Relaxed structures from a DFT study of an adlayer of tmeda on Ni-terminated δ-Ni2Si(100) (axes b < a < c)

They can include metastable forms and reference structures, such as a clean host or a free molecule. Learned potentials proposed many of the starting structures, and made any amorphous part.

A slab (C24H64N8Ni72Si36), relaxed in rev-vdW-DF2 with the first 48 atoms held:
204
Lattice="13.1821 0 0 -5.6624 11.904 0 0 0 27.5" pbc="T T F"
Ni -0.02 1.707 6
Ni 10.021 3.691 6
Ni 6.881 5.675 6
Ni 3.74 7.659 6
Ni 0.599 9.643 6
Ni -2.542 11.627 6
Ni 4.464 1.849 6.646
Ni 1.323 3.833 6.646
Ni -1.818 5.817 6.646
Ni 8.223 7.801 6.646
Ni 5.083 9.785 6.646
Ni 1.942 11.769 6.646
Si 8.826 1.8 6.872
Si 5.686 3.784 6.872
Si 2.545 5.768 6.872
Si -0.596 7.752 6.872
Si -3.737 9.736 6.872
Si 6.305 11.72 6.872
Si 2.235 1.8 7.232
Si -0.905 3.784 7.232
Si 9.136 5.768 7.232
Si 5.995 7.752 7.232
Si 2.854 9.736 7.232
Si -0.286 11.72 7.232
Ni 11.055 1.849 7.459
Ni 7.914 3.833 7.459
Ni 4.773 5.817 7.459
Ni 1.632 7.801 7.459
Ni -1.508 9.785 7.459
Ni -4.649 11.769 7.459
Ni 6.571 1.707 8.104
Ni 3.43 3.691 8.104
Ni 0.289 5.675 8.104
Ni -2.851 7.659 8.104
Ni 7.19 9.643 8.104
Ni 4.049 11.627 8.104
Ni 3.47 0.277 8.508
Ni 0.33 2.261 8.508
Ni 10.371 4.245 8.508
Ni 7.23 6.229 8.508
Ni 4.09 8.213 8.508
Ni 0.949 10.197 8.508
Ni 12.169 0.135 9.154
Ni 9.028 2.119 9.154
Ni 5.887 4.103 9.154
Ni 2.747 6.087 9.154
Ni -0.394 8.071 9.154
Ni -3.535 10.055 9.154
Si 7.804 0.193 9.322
Si 4.672 2.163 9.323
Si 8.419 8.118 9.334
Si 5.292 10.106 9.327
Si 1.526 4.171 9.351
Si -1.605 6.144 9.363
Si 11.256 2.18 9.68
Si 1.837 8.111 9.719
Si 1.176 0.162 9.784
Si 8.104 4.118 9.792
Si 4.937 6.086 9.803
Si -1.323 10.049 9.792
Ni 5.556 0.09 9.913
Ni 2.421 2.096 9.875
Ni -0.707 4.105 9.945
Ni 9.32 6.059 9.909
Ni 6.169 8.029 9.92
Ni 3.058 10.054 9.885
Ni 6.891 2.222 10.508
Ni 10.1 0.36 10.593
Ni 3.743 4.178 10.614
Ni 0.698 6.308 10.621
Ni -2.535 8.144 10.594
Ni 7.494 10.135 10.566
Ni 6.907 5.732 11.043
Ni -2.505 11.671 11.027
Ni -0.191 1.728 11.121
Ni 10.081 3.584 11.093
Ni 3.673 7.665 11.061
Ni 0.651 9.54 11.081
Ni 4.468 1.821 11.543
Ni 5.063 9.727 11.546
Ni 1.904 11.702 11.531
Ni 1.295 3.762 11.564
Ni -1.878 5.773 11.586
Ni 8.197 7.797 11.569
Si 8.79 1.692 12.136
Si 2.232 1.771 12.148
Si -3.783 9.673 12.145
Si 2.822 9.662 12.144
Si 6.203 11.675 12.138
Si -0.966 3.705 12.245
Ni 7.889 3.796 12.189
Ni 4.752 5.793 12.235
Si 9.103 5.778 12.218
Si -0.632 7.646 12.239
Ni -1.512 9.754 12.21
Si -0.291 11.681 12.244
Ni -4.679 11.761 12.155
Si 5.63 3.699 12.29
Si 2.483 5.63 12.26
Si 5.994 7.748 12.262
Ni 1.646 7.729 12.688
Ni 6.572 1.639 12.848
Ni 10.982 1.801 12.849
Ni 0.211 5.552 12.872
Ni 3.973 11.513 12.866
Ni 3.421 3.595 13.04
Ni -2.869 7.673 13.022
Ni 7.16 9.677 12.986
H 10.115 4.115 14.306
H 3.878 8.815 14.431
H 3.338 0.941 14.647
H 8.722 3.09 14.633
H 1.957 10.115 14.6
H 0.743 0.094 14.66
H 1.409 2.206 14.68
H 3.849 7.064 14.728
H 0.351 9.393 14.696
H 12.155 0.115 14.776
H 8.103 7.677 14.841
N 1.961 8.013 14.772
H -3.754 10.093 14.834
H 4.936 1.631 14.933
H -0.903 3.565 14.915
C 9.712 3.382 15.009
C 3.413 8.027 15.037
N 7.375 10.123 15.019
N 10.636 2.246 15.065
N 3.318 3.016 15.052
H -1.931 5.899 15.139
N -3.003 7.719 15.115
C 1.371 9.329 15.096
H 1.403 3.903 15.18
H 5.651 4.959 15.22
H 9.473 5.772 15.218
H 0.317 6.774 15.193
C 7.401 11.582 15.206
H 3.161 11.705 15.244
C 3.888 1.667 15.263
H 8.093 1.401 15.372
C 1.877 2.93 15.358
H 1.895 6.019 15.377
H -1.932 9.55 15.371
C 8.821 8.145 15.536
C -4.5 9.653 15.512
H 5.334 10.039 15.477
C -1.276 2.782 15.59
C -2.843 6.334 15.572
C 1.332 6.938 15.589
H -1.002 8.064 15.588
H -0.527 1.991 15.664
H 5.928 3.283 15.719
H 6.192 8.491 15.671
C -1.968 8.533 15.781
C 6.268 9.575 15.821
C 8.756 0.703 15.905
H 3.347 4.914 15.916
H 9.613 3.82 16.022
C 3.887 3.968 16.041
C 5.393 4.204 15.999
C 10.146 1.302 16.103
H 3.638 8.215 16.104
H 10.892 0.51 16.226
H 1.37 9.516 16.182
H 3.811 1.388 16.335
H 7.487 11.82 16.289
H 1.725 2.62 16.414
H -4.332 10.071 16.529
H 0.616 11.49 16.536
H -1.442 3.207 16.602
H 8.63 7.761 16.56
H 0.041 4.952 16.692
H 7.781 5.271 16.687
H -2.806 6.286 16.682
H 6.312 1.339 16.859
H -2.141 8.564 16.877
H 6.416 9.794 16.9
H 5.675 6.715 17.015
H 10.11 1.867 17.06
H 3.643 3.587 17.056
C 1.335 7.2 17.11
C 6.707 0.37 17.195
N 8.159 0.427 17.21
H 7.668 3.56 17.22
N 5.853 4.604 17.334
C 7.301 4.578 17.415
H 0.433 7.783 17.412
H 2.205 7.82 17.377
H 3.059 10.258 17.388
H 4.235 5.903 17.713
C 5.334 5.911 17.711
C 0.239 5.158 17.751
N 1.437 5.97 17.889
C 3.128 11.233 17.921
H 4.195 11.447 18.082
H 6.342 0.196 18.219
H -0.662 5.662 18.177
H 0.374 4.197 18.269
H 7.622 4.871 18.427
H 5.68 6.165 18.724
H 2.658 11.116 18.909
C 1.699 6.261 19.29
H 2.629 6.84 19.387
H 1.819 5.319 19.846
H 0.875 6.842 19.766
